Relaxed structures from a DFT study of Ni at the coincidence interface of Ir(111) with Ti-terminated TiN(111)

They can include metastable forms and reference structures, such as a clean host or a free molecule. Learned potentials proposed many of the starting structures, and made any amorphous part.

A periodic cell (Ir107Ni, net moment 1.1 μB), relaxed in r2SCAN:
108
Lattice="11.5349 0 0 0 11.5349 0 0 0 11.5349" pbc="T T T"
Ir 3.856 0 0.001
Ni 7.689 0 0
Ir 11.523 0 0
Ir 1.922 1.922 0.001
Ir 5.779 1.911 0
Ir 9.601 1.911 0
Ir 3.852 3.838 0
Ir 7.689 3.833 0
Ir 11.528 3.838 0
Ir 1.922 5.767 0
Ir 5.768 5.767 0
Ir 9.611 5.767 0
Ir 3.852 7.696 0
Ir 7.69 7.702 0
Ir 11.527 7.697 0
Ir 1.922 9.612 0
Ir 5.778 9.624 0
Ir 9.6 9.624 0.001
Ir 1.922 0 1.922
Ir 5.778 0 1.912
Ir 9.601 0 1.912
Ir 3.847 1.922 1.922
Ir 7.69 1.912 1.913
Ir 11.532 1.922 1.923
Ir 1.922 3.846 1.923
Ir 5.767 3.843 1.923
Ir 9.611 3.842 1.922
Ir 0.001 5.767 1.923
Ir 3.844 5.768 1.923
Ir 7.69 5.767 1.922
Ir 1.922 7.688 1.923
Ir 5.767 7.692 1.923
Ir 9.612 7.691 1.923
Ir 3.847 9.612 1.922
Ir 7.689 9.623 1.912
Ir 11.532 9.612 1.922
Ir 3.852 0 3.838
Ir 7.689 0 3.834
Ir 11.528 -0.001 3.838
Ir 1.922 1.923 3.846
Ir 5.767 1.922 3.843
Ir 9.612 1.922 3.843
Ir 3.846 3.844 3.844
Ir 7.69 3.838 3.839
Ir 11.533 3.843 3.844
Ir 1.922 5.767 3.845
Ir 5.767 5.767 3.846
Ir 9.613 5.767 3.847
Ir 3.846 7.691 3.844
Ir 7.689 7.697 3.838
Ir 11.534 7.691 3.844
Ir 1.922 9.612 3.846
Ir 5.767 9.613 3.843
Ir 9.612 9.613 3.843
Ir 1.922 0 5.768
Ir 5.768 0 5.768
Ir 9.612 0 5.768
Ir 0.001 1.923 5.768
Ir 3.843 1.922 5.768
Ir 7.69 1.922 5.768
Ir 1.922 3.845 5.768
Ir 5.767 3.846 5.768
Ir 9.613 3.846 5.768
Ir 0 5.767 5.767
Ir 3.844 5.767 5.768
Ir 7.69 5.767 5.768
Ir 1.922 7.69 5.768
Ir 5.767 7.688 5.768
Ir 9.613 7.688 5.768
Ir 0.001 9.612 5.768
Ir 3.843 9.612 5.767
Ir 7.689 9.613 5.768
Ir 3.851 0 7.697
Ir 7.69 0 7.701
Ir 11.528 0 7.697
Ir 1.922 1.922 7.689
Ir 5.768 1.922 7.693
Ir 9.612 1.922 7.692
Ir 3.846 3.843 7.691
Ir 7.69 3.838 7.697
Ir 11.533 3.844 7.691
Ir 1.922 5.767 7.69
Ir 5.767 5.767 7.689
Ir 9.613 5.767 7.689
Ir 3.846 7.691 7.691
Ir 7.689 7.696 7.697
Ir 11.534 7.69 7.691
Ir 1.922 9.612 7.689
Ir 5.767 9.613 7.692
Ir 9.612 9.612 7.692
Ir 1.922 -0.001 9.613
Ir 5.778 0 9.623
Ir 9.601 0 9.623
Ir 3.847 1.922 9.613
Ir 7.69 1.911 9.624
Ir 11.533 1.922 9.613
Ir 1.922 3.846 9.612
Ir 5.767 3.843 9.613
Ir 9.612 3.842 9.613
Ir 0.001 5.767 9.612
Ir 3.843 5.767 9.612
Ir 7.689 5.767 9.613
Ir 1.922 7.689 9.612
Ir 5.768 7.692 9.613
Ir 9.612 7.692 9.613
Ir 3.847 9.613 9.613
Ir 7.689 9.623 9.623
Ir 11.532 9.612 9.613

A periodic cell (Ir108Ni), relaxed in r2SCAN:
109
Lattice="11.5349 0 0 0 11.5349 0 0 0 11.5349" pbc="T T T"
Ir 0.018 0.019 0.018
Ir 3.824 0.021 0.018
Ir 0.019 3.826 0.018
Ir 3.824 3.825 0.018
Ir 7.688 7.691 0.002
Ni 1.922 1.923 1.922
Ir 4.161 1.923 1.922
Ir 7.689 1.923 1.921
Ir 11.217 1.923 1.92
Ir 5.795 3.888 1.921
Ir 9.584 3.887 1.921
Ir 1.921 4.162 1.921
Ir 3.885 5.796 1.921
Ir 7.689 5.771 1.921
Ir 11.492 5.797 1.921
Ir 1.921 7.691 1.921
Ir 5.768 7.69 1.92
Ir 9.609 7.691 1.922
Ir 3.885 9.584 1.921
Ir 7.688 9.61 1.921
Ir 11.492 9.585 1.921
Ir 1.921 11.219 1.92
Ir 5.794 11.494 1.921
Ir 9.582 11.493 1.921
Ir 0.019 0.021 3.824
Ir 3.822 0.02 3.824
Ir 0.018 3.825 3.824
Ir 3.824 3.826 3.824
Ir 5.776 5.778 3.847
Ir 9.601 5.777 3.848
Ir 7.689 7.69 3.84
Ir 5.776 9.603 3.847
Ir 9.601 9.603 3.848
Ir 5.795 1.923 3.885
Ir 9.582 1.923 3.884
Ir 7.689 3.855 3.855
Ir 1.921 5.796 3.885
Ir 3.853 7.69 3.854
Ir 11.525 7.69 3.854
Ir 1.92 9.584 3.884
Ir 7.689 11.526 3.855
Ir 1.922 1.924 4.161
Ir 3.885 1.922 5.795
Ir 7.689 1.923 5.769
Ir 11.493 1.923 5.795
Ir 5.776 3.85 5.776
Ir 1.921 3.888 5.795
Ir 9.601 3.85 5.776
Ir 3.848 5.778 5.776
Ir 7.689 5.77 5.766
Ir 11.528 5.778 5.777
Ir 1.92 7.69 5.769
Ir 5.767 7.69 5.768
Ir 9.609 7.691 5.768
Ir 3.847 9.602 5.777
Ir 7.689 9.611 5.767
Ir 11.529 9.604 5.776
Ir 1.921 11.494 5.795
Ir 5.775 11.531 5.776
Ir 9.601 11.531 5.776
Ir 7.688 0.003 7.688
Ir 1.921 1.923 7.689
Ir 5.769 1.923 7.689
Ir 9.609 1.923 7.689
Ir 7.689 3.843 7.689
Ir 3.854 3.855 7.689
Ir 11.523 3.856 7.688
Ir 1.922 5.77 7.689
Ir 5.767 5.769 7.689
Ir 9.61 5.769 7.688
Ir 0.001 7.691 7.688
Ir 3.841 7.689 7.689
Ir 7.689 7.691 7.689
Ir 1.921 9.611 7.689
Ir 5.767 9.612 7.689
Ir 9.61 9.611 7.688
Ir 3.854 11.525 7.689
Ir 11.524 11.526 7.688
Ir 3.884 1.923 9.582
Ir 7.688 1.923 9.608
Ir 11.492 1.924 9.582
Ir 5.776 3.85 9.601
Ir 9.602 3.85 9.601
Ir 1.921 3.886 9.583
Ir 3.848 5.778 9.601
Ir 7.688 5.77 9.61
Ir 11.53 5.779 9.6
Ir 1.922 7.691 9.608
Ir 5.768 7.69 9.609
Ir 9.61 7.691 9.609
Ir 3.849 9.603 9.601
Ir 7.688 9.611 9.611
Ir 11.529 9.603 9.601
Ir 1.921 11.494 9.582
Ir 5.777 11.531 9.601
Ir 9.601 11.531 9.601
Ir 1.92 1.922 11.218
Ir 5.795 1.923 11.493
Ir 9.582 1.923 11.492
Ir 7.689 3.855 11.522
Ir 1.922 5.797 11.493
Ir 5.776 5.778 11.53
Ir 9.601 5.778 11.53
Ir 3.853 7.69 11.523
Ir 11.524 7.691 11.522
Ir 1.921 9.585 11.492
Ir 5.776 9.604 11.529
Ir 9.601 9.603 11.53
Ir 7.688 11.526 11.522

A periodic cell (Ir95N39NiTi52), relaxed in r2SCAN with the first 42 atoms held:
187
Lattice="10.8748 0 0 -5.4374 9.4178 0 5.4374 -3.1393 22.7769" pbc="T T T"
N 8.325 -2.415 18.509
N 11.258 -1.698 18.538
N 14.237 -1.001 18.509
N 6.295 -0.256 18.518
N 9.211 0.513 18.538
N 12.149 1.181 18.538
N 10.056 3.412 18.509
N 2.066 4.091 18.518
N 7.945 5.579 18.518
N -0.002 6.277 18.484
N 4.222 1.892 18.575
N 7.121 2.71 18.575
N 4.963 4.812 18.575
Ti 12.946 -2.128 19.702
Ti 5.066 -1.48 19.694
Ti 7.995 -0.733 19.702
Ti 10.873 -0.001 19.678
Ti 2.955 0.66 19.691
Ti 5.984 1.402 19.691
Ti 8.822 2.229 19.691
Ti 11.678 2.857 19.702
Ti 3.658 3.531 19.691
Ti 6.664 4.481 19.691
Ti 9.62 5.127 19.694
Ti 1.621 5.767 19.694
Ti 4.53 6.526 19.691
Ir 9.544 -0.803 21.832
Ir 12.232 -0.751 21.832
Ir 10.843 1.551 21.832
Ir -0.002 6.277 21.841
Ir 4.015 -0.765 21.875
Ir 6.721 -0.771 21.879
Ir 8.104 1.493 21.891
Ir 2.676 1.65 21.891
Ir 9.526 3.86 21.875
Ir 1.407 3.979 21.879
Ir 8.178 6.206 21.879
Ir 2.766 6.319 21.875
Ir 5.526 6.272 21.891
Ir 5.365 1.597 22.014
Ir 6.806 3.848 22.014
Ir 4.136 3.97 22.014
Ir -0.025 1.564 1.387
Ir 2.701 1.571 1.368
Ir 5.457 1.571 1.368
Ir 8.159 1.558 1.368
Ir -1.407 3.925 1.407
Ir 1.318 3.899 1.401
Ir 4.064 3.903 1.368
Ir 6.78 3.945 1.368
Ir 2.738 6.242 1.407
Ir -2.726 6.325 1.403
Ir -0.003 6.279 1.445
Ir 5.442 6.291 1.37
Ir 1.396 8.614 1.401
Ir 4.091 8.619 1.387
Ir -4.078 8.656 1.387
Ir -1.342 8.671 1.406
Ir 1.35 0.795 3.588
Ir 4.078 0.802 3.6
Ir 6.795 0.785 3.599
Ir 9.507 0.779 3.59
Ir -0.024 3.138 3.611
Ir 2.711 3.14 3.598
Ir 5.433 3.141 3.594
Ir 8.136 3.137 3.601
Ir -1.372 5.5 3.615
Ir 1.356 5.485 3.614
Ir 4.085 5.484 3.6
Ir 6.792 5.497 3.598
Ir 2.727 7.835 3.609
Ir 5.441 7.85 3.589
Ir -2.719 7.869 3.61
Ir 0.003 7.856 3.614
Ir 2.716 0.004 5.815
Ir 5.45 0.005 5.815
Ir 8.165 0.006 5.814
Ir 10.87 0.004 5.815
Ir 1.349 2.345 5.815
Ir 4.078 2.351 5.823
Ir 6.795 2.365 5.822
Ir 9.508 2.36 5.816
Ir -0.012 4.711 5.82
Ir 2.708 4.695 5.815
Ir 5.425 4.711 5.822
Ir 8.14 4.728 5.816
Ir -1.363 7.074 5.819
Ir 1.358 7.061 5.819
Ir 4.073 7.065 5.815
Ir 6.783 7.078 5.815
Ni -0.01 6.284 7.921
Ir 4.106 -0.752 8.004
Ir 6.832 -0.772 8.004
Ir 9.524 -0.801 8.04
Ir 12.24 -0.759 8.04
Ir 2.729 1.571 8.043
Ir 5.455 1.583 8.037
Ir 8.146 1.59 8.041
Ir 10.845 1.574 8.041
Ir 1.341 3.89 8.006
Ir 4.069 3.903 8.037
Ir 6.772 3.944 8.037
Ir 9.472 3.946 8.004
Ir 2.718 6.241 8.001
Ir 5.419 6.27 8.04
Ir 8.121 6.313 8.005
Ir 1.262 5.49 10.111
Ir -1.336 5.58 10.117
Ir 0.045 7.786 10.111
Ir 4.143 0.775 10.315
Ir 6.85 0.772 10.321
Ir 9.509 0.759 10.346
Ir 2.666 3.106 10.323
Ir 5.432 3.145 10.347
Ir -0.087 3.162 10.287
Ir 8.127 3.215 10.314
Ir 4.017 5.447 10.311
Ir 6.772 5.559 10.324
Ir 2.733 7.776 10.281
Ir -2.67 7.915 10.289
Ir 5.458 7.872 10.348
Ir 1.326 0.806 10.35
Ti 4.895 -1.395 12.46
Ti 7.924 -0.669 12.495
Ti 10.873 -0.008 12.505
Ti 2.876 0.729 12.484
Ti 5.805 1.475 12.494
Ti 8.796 2.12 12.482
Ti 0.897 2.879 12.496
Ti 3.814 3.639 12.495
Ti 6.688 4.284 12.495
Ti 9.627 4.925 12.459
Ti 1.792 5.858 12.457
Ti 4.638 6.549 12.483
Ti 7.488 7.188 12.495
N 9.598 -1.19 13.645
N 12.534 -0.518 13.646
N 10.484 1.69 13.646
N 0.464 4.598 13.588
N -1.682 6.708 13.589
N 1.218 7.509 13.585
N 4.578 0.249 13.663
N 7.508 0.993 13.676
N 2.544 2.409 13.677
N 5.436 3.135 13.705
N 8.363 3.834 13.664
N 3.369 5.318 13.665
N 6.255 6.001 13.678
Ti 3.334 -0.982 14.848
Ti 6.262 -0.241 14.839
Ti 10.051 3.373 14.847
Ti 2.099 4.107 14.841
Ti 7.947 5.539 14.841
Ti -0.001 6.273 14.781
Ti 2.923 7.013 14.845
Ti 11.276 -1.701 14.869
Ti 9.201 0.495 14.867
Ti 12.14 1.194 14.868
Ti 4.187 1.921 14.862
Ti 7.112 2.662 14.86
Ti 5.01 4.824 14.861
N 12.958 -2.188 16.084
N 5.016 -1.459 16.066
N 7.938 -0.717 16.083
N 10.873 -0.004 16.092
N 2.933 0.706 16.097
N 5.858 1.447 16.11
N 8.791 2.183 16.097
N 11.723 2.895 16.083
N 3.763 3.615 16.11
N 6.687 4.345 16.11
N 9.625 5.07 16.067
N 1.667 5.797 16.067
N 4.583 6.517 16.098
Ti 6.683 -1.929 17.32
Ti 9.604 -1.201 17.315
Ti 12.546 -0.502 17.316
Ti 4.609 0.23 17.34
Ti 7.541 0.974 17.33
Ti 10.469 1.695 17.314
Ti 2.508 2.395 17.33
Ti 8.366 3.874 17.34
Ti 0.425 4.588 17.321
Ti 3.333 5.305 17.339
Ti 6.258 6.042 17.33
Ti 9.199 6.749 17.322
Ti 5.436 3.137 17.377

A periodic cell (Ir95N39NiTi52, net moment 0.5 μB), relaxed in r2SCAN with the first 42 atoms held:
187
Lattice="10.8748 0 0 -5.4374 9.4178 0 5.4374 -3.1393 22.7769" pbc="T T T"
N 8.325 -2.415 18.509
N 11.258 -1.698 18.538
N 14.237 -1.001 18.509
N 6.295 -0.256 18.518
N 9.211 0.513 18.538
N 12.149 1.181 18.538
N 10.056 3.412 18.509
N 2.066 4.091 18.518
N 7.945 5.579 18.518
N -0.002 6.277 18.484
N 4.222 1.892 18.575
N 7.121 2.71 18.575
N 4.963 4.812 18.575
Ti 12.946 -2.128 19.702
Ti 5.066 -1.48 19.694
Ti 7.995 -0.733 19.702
Ti 10.873 -0.001 19.678
Ti 2.955 0.66 19.691
Ti 5.984 1.402 19.691
Ti 8.822 2.229 19.691
Ti 11.678 2.857 19.702
Ti 3.658 3.531 19.691
Ti 6.664 4.481 19.691
Ti 9.62 5.127 19.694
Ti 1.621 5.767 19.694
Ti 4.53 6.526 19.691
Ir 9.544 -0.803 21.832
Ir 12.232 -0.751 21.832
Ir 10.843 1.551 21.832
Ir -0.002 6.277 21.841
Ir 4.015 -0.765 21.875
Ir 6.721 -0.771 21.879
Ir 8.104 1.493 21.891
Ir 2.676 1.65 21.891
Ir 9.526 3.86 21.875
Ir 1.407 3.979 21.879
Ir 8.178 6.206 21.879
Ir 2.766 6.319 21.875
Ir 5.526 6.272 21.891
Ir 5.365 1.597 22.014
Ir 6.806 3.848 22.014
Ir 4.136 3.97 22.014
Ir -0.021 1.559 1.382
Ir 2.705 1.57 1.368
Ir 5.462 1.572 1.368
Ir 8.165 1.557 1.369
Ir -1.402 3.924 1.407
Ir 1.322 3.898 1.402
Ir 4.068 3.903 1.368
Ir 6.784 3.943 1.368
Ir 2.741 6.242 1.406
Ir -2.718 6.323 1.409
Ir 0.001 6.279 1.444
Ir 5.442 6.29 1.378
Ir 1.401 8.614 1.401
Ir 4.099 8.621 1.381
Ir -4.076 8.661 1.387
Ir -1.336 8.671 1.406
Ir 1.359 0.798 3.602
Ir 4.084 0.804 3.601
Ir 6.804 0.786 3.598
Ir 9.515 0.781 3.595
Ir -0.013 3.135 3.604
Ir 2.716 3.139 3.599
Ir 5.44 3.14 3.595
Ir 8.144 3.135 3.601
Ir -1.367 5.499 3.617
Ir 1.366 5.481 3.611
Ir 4.091 5.482 3.606
Ir 6.799 5.499 3.597
Ir 2.738 7.838 3.6
Ir -2.715 7.873 3.598
Ir 0.012 7.859 3.611
Ir 5.449 7.851 3.592
Ir 2.724 0.009 5.82
Ir 5.461 0.011 5.814
Ir 8.178 0.009 5.814
Ir 10.883 0.007 5.821
Ir 1.362 2.355 5.831
Ir 4.081 2.353 5.826
Ir 6.807 2.365 5.822
Ir 9.525 2.364 5.822
Ir 0.003 4.703 5.813
Ir 2.718 4.691 5.818
Ir 5.433 4.713 5.82
Ir 8.147 4.725 5.813
Ir -1.358 7.075 5.803
Ir 1.376 7.057 5.804
Ir 4.086 7.061 5.814
Ir 6.791 7.079 5.815
Ir 4.122 -0.756 8.013
Ir 6.845 -0.783 8.009
Ir 9.536 -0.802 8.04
Ir 12.252 -0.755 8.043
Ir 2.745 1.573 8.046
Ir 5.464 1.581 8.036
Ir 8.159 1.59 8.044
Ir 10.861 1.579 8.044
Ni 1.338 3.872 7.971
Ir 4.08 3.901 8.027
Ir 6.78 3.94 8.029
Ir 9.484 3.948 8.011
Ir 2.725 6.23 8
Ir 0.005 6.287 7.964
Ir 5.437 6.267 8.039
Ir 8.144 6.317 8.006
Ir 1.314 5.388 10.106
Ir -1.352 5.561 10.173
Ir 0.084 7.812 10.185
Ir 4.164 0.764 10.319
Ir 6.865 0.768 10.306
Ir -0.077 3.149 10.288
Ir 2.657 3.121 10.28
Ir 8.136 3.21 10.304
Ir 4.027 5.438 10.291
Ir 6.791 5.556 10.309
Ir 2.763 7.765 10.291
Ir -2.662 7.921 10.294
Ir 9.517 0.744 10.352
Ir 1.336 0.813 10.352
Ir 5.445 3.137 10.35
Ir 5.474 7.869 10.35
Ti 1.763 5.888 12.45
Ti 4.882 -1.412 12.496
Ti 7.909 -0.668 12.489
Ti 10.867 -0.01 12.506
Ti 2.873 0.721 12.483
Ti 5.798 1.47 12.492
Ti 8.793 2.121 12.477
Ti 0.892 2.884 12.489
Ti 3.804 3.634 12.47
Ti 6.683 4.283 12.491
Ti 9.628 4.937 12.499
Ti 4.626 6.55 12.478
Ti 7.481 7.185 12.493
N 9.59 -1.188 13.641
N 12.529 -0.519 13.647
N 10.482 1.692 13.643
N 0.463 4.602 13.595
N 3.353 5.322 13.648
N -1.695 6.702 13.612
N 1.208 7.517 13.605
N 4.57 0.25 13.669
N 7.504 0.994 13.673
N 2.54 2.409 13.664
N 5.427 3.134 13.696
N 8.356 3.831 13.666
N 6.246 5.999 13.672
Ti 6.257 -0.235 14.843
Ti 2.095 4.11 14.831
Ti 7.934 5.536 14.845
Ti -0.003 6.272 14.803
Ti 2.918 7.016 14.844
Ti 11.271 -1.702 14.867
Ti 3.325 -0.983 14.855
Ti 9.195 0.495 14.867
Ti 12.136 1.193 14.866
Ti 4.181 1.925 14.859
Ti 7.107 2.662 14.857
Ti 10.046 3.369 14.851
Ti 5 4.824 14.853
N 12.951 -2.189 16.086
N 5.012 -1.457 16.072
N 7.936 -0.716 16.083
N 10.87 -0.004 16.09
N 2.929 0.709 16.097
N 5.853 1.449 16.11
N 8.787 2.182 16.097
N 11.722 2.896 16.082
N 3.759 3.616 16.106
N 6.679 4.344 16.109
N 9.62 5.067 16.072
N 1.666 5.796 16.067
N 4.578 6.516 16.094
Ti 6.683 -1.928 17.322
Ti 9.603 -1.201 17.315
Ti 12.543 -0.502 17.316
Ti 4.608 0.23 17.341
Ti 7.54 0.975 17.33
Ti 10.468 1.695 17.314
Ti 2.507 2.395 17.329
Ti 8.365 3.875 17.34
Ti 0.424 4.586 17.322
Ti 3.331 5.305 17.336
Ti 6.254 6.042 17.329
Ti 9.197 6.749 17.325
Ti 5.435 3.138 17.374

A periodic cell (Ir95N39NiTi52, net moment 0.5 μB), relaxed in r2SCAN with the first 42 atoms held:
187
Lattice="10.8748 0 0 -5.4374 9.4178 0 5.4374 -3.1393 22.7769" pbc="T T T"
N 8.325 -2.415 18.509
N 11.258 -1.698 18.538
N 14.237 -1.001 18.509
N 6.295 -0.256 18.518
N 9.211 0.513 18.538
N 12.149 1.181 18.538
N 10.056 3.412 18.509
N 2.066 4.091 18.518
N 7.945 5.579 18.518
N -0.002 6.277 18.484
N 4.222 1.892 18.575
N 7.121 2.71 18.575
N 4.963 4.812 18.575
Ti 12.946 -2.128 19.702
Ti 5.066 -1.48 19.694
Ti 7.995 -0.733 19.702
Ti 10.873 -0.001 19.678
Ti 2.955 0.66 19.691
Ti 5.984 1.402 19.691
Ti 8.822 2.229 19.691
Ti 11.678 2.857 19.702
Ti 3.658 3.531 19.691
Ti 6.664 4.481 19.691
Ti 9.62 5.127 19.694
Ti 1.621 5.767 19.694
Ti 4.53 6.526 19.691
Ir 9.544 -0.803 21.832
Ir 12.232 -0.751 21.832
Ir 10.843 1.551 21.832
Ir -0.002 6.277 21.841
Ir 4.015 -0.765 21.875
Ir 6.721 -0.771 21.879
Ir 8.104 1.493 21.891
Ir 2.676 1.65 21.891
Ir 9.526 3.86 21.875
Ir 1.407 3.979 21.879
Ir 8.178 6.206 21.879
Ir 2.766 6.319 21.875
Ir 5.526 6.272 21.891
Ir 5.365 1.597 22.014
Ir 6.806 3.848 22.014
Ir 4.136 3.97 22.014
Ir -0.026 1.556 1.388
Ir 2.696 1.568 1.37
Ir 5.453 1.569 1.367
Ir 8.152 1.554 1.375
Ir -1.41 3.928 1.412
Ir 1.314 3.896 1.401
Ir 4.058 3.9 1.368
Ir 6.774 3.943 1.367
Ir 2.732 6.24 1.407
Ir -2.731 6.324 1.402
Ir -0.008 6.277 1.444
Ir 5.437 6.29 1.37
Ir 1.392 8.611 1.4
Ir 4.091 8.618 1.381
Ir -4.086 8.656 1.381
Ir -1.347 8.669 1.408
Ir 1.346 0.79 3.603
Ir 4.07 0.797 3.603
Ir 6.787 0.782 3.6
Ir 9.499 0.776 3.59
Ir -0.031 3.129 3.6
Ir 2.705 3.134 3.599
Ir 5.424 3.136 3.595
Ir 8.127 3.133 3.599
Ir -1.383 5.498 3.618
Ir 1.351 5.481 3.612
Ir 4.077 5.48 3.599
Ir 6.782 5.495 3.597
Ir 2.722 7.834 3.6
Ir 5.433 7.846 3.593
Ir -2.728 7.87 3.602
Ir -0.007 7.858 3.611
Ir 2.713 -0.003 5.828
Ir 5.433 0.001 5.827
Ir 8.153 0.005 5.811
Ir 10.861 0.001 5.819
Ir 1.341 2.336 5.819
Ir 4.066 2.336 5.829
Ir 6.784 2.356 5.821
Ir 9.495 2.354 5.816
Ir -0.027 4.699 5.802
Ir 2.701 4.687 5.814
Ir 5.413 4.707 5.821
Ir 8.125 4.721 5.812
Ir -1.378 7.079 5.809
Ir 1.349 7.062 5.805
Ir 4.063 7.059 5.816
Ir 6.775 7.079 5.815
Ni 4.094 -0.754 7.976
Ir 6.822 -0.788 7.998
Ir 9.506 -0.804 8.04
Ir 12.221 -0.766 8.039
Ir 2.715 1.565 8.047
Ir 5.436 1.577 8.029
Ir 8.127 1.579 8.043
Ir 10.833 1.569 8.042
Ir 1.318 3.888 8.008
Ir 4.058 3.895 8.036
Ir 6.756 3.936 8.029
Ir 9.453 3.946 8.011
Ir 2.698 6.232 8.012
Ir -0.025 6.281 7.966
Ir 5.408 6.268 8.043
Ir 8.111 6.319 7.999
Ir 0.001 7.853 10.11
Ir 1.267 5.456 10.181
Ir -1.4 5.582 10.173
Ir -2.669 7.935 10.245
Ir 4.132 0.748 10.293
Ir 1.316 0.797 10.345
Ir 6.823 0.753 10.301
Ir -0.11 3.146 10.295
Ir 2.649 3.106 10.322
Ir 8.109 3.206 10.303
Ir 3.999 5.442 10.304
Ir 6.754 5.555 10.307
Ir 2.728 7.771 10.296
Ir 9.493 0.752 10.351
Ir 5.417 3.146 10.353
Ir 5.439 7.867 10.354
Ti 4.907 -1.412 12.471
Ti 7.936 -0.664 12.495
Ti 10.879 -0.004 12.506
Ti 2.883 0.735 12.477
Ti 5.812 1.48 12.487
Ti 8.808 2.129 12.482
Ti 0.906 2.888 12.494
Ti 3.818 3.647 12.493
Ti 6.697 4.287 12.491
Ti 9.658 4.936 12.491
Ti 1.795 5.87 12.491
Ti 4.644 6.551 12.481
Ti 7.499 7.186 12.457
N 9.606 -1.188 13.645
N 12.543 -0.518 13.636
N 10.492 1.694 13.646
N 0.481 4.6 13.612
N -1.679 6.709 13.599
N 1.223 7.519 13.596
N 4.582 0.249 13.653
N 7.514 0.999 13.671
N 2.55 2.411 13.676
N 5.442 3.139 13.7
N 8.373 3.838 13.662
N 3.379 5.322 13.672
N 6.267 6.006 13.669
Ti 3.337 -0.982 14.841
Ti 6.267 -0.235 14.837
Ti 2.108 4.107 14.847
Ti 7.95 5.543 14.835
Ti 0.006 6.278 14.802
Ti 11.286 -1.7 14.861
Ti 9.207 0.499 14.867
Ti 12.146 1.196 14.867
Ti 4.193 1.923 14.858
Ti 7.117 2.666 14.859
Ti 10.057 3.373 14.855
Ti 5.016 4.826 14.86
Ti 2.933 7.019 14.851
N 12.961 -2.186 16.082
N 5.018 -1.455 16.067
N 7.942 -0.713 16.084
N 10.877 -0.003 16.09
N 2.937 0.707 16.094
N 5.861 1.45 16.108
N 8.794 2.184 16.097
N 11.728 2.894 16.086
N 3.77 3.615 16.11
N 6.692 4.347 16.109
N 9.628 5.07 16.071
N 1.673 5.799 16.072
N 4.59 6.52 16.097
Ti 6.686 -1.928 17.322
Ti 9.608 -1.2 17.315
Ti 12.547 -0.501 17.315
Ti 4.61 0.23 17.338
Ti 7.543 0.975 17.329
Ti 10.471 1.695 17.315
Ti 2.511 2.394 17.33
Ti 8.367 3.876 17.34
Ti 0.427 4.588 17.325
Ti 3.335 5.306 17.34
Ti 6.259 6.042 17.328
Ti 9.199 6.75 17.322
Ti 5.437 3.138 17.377
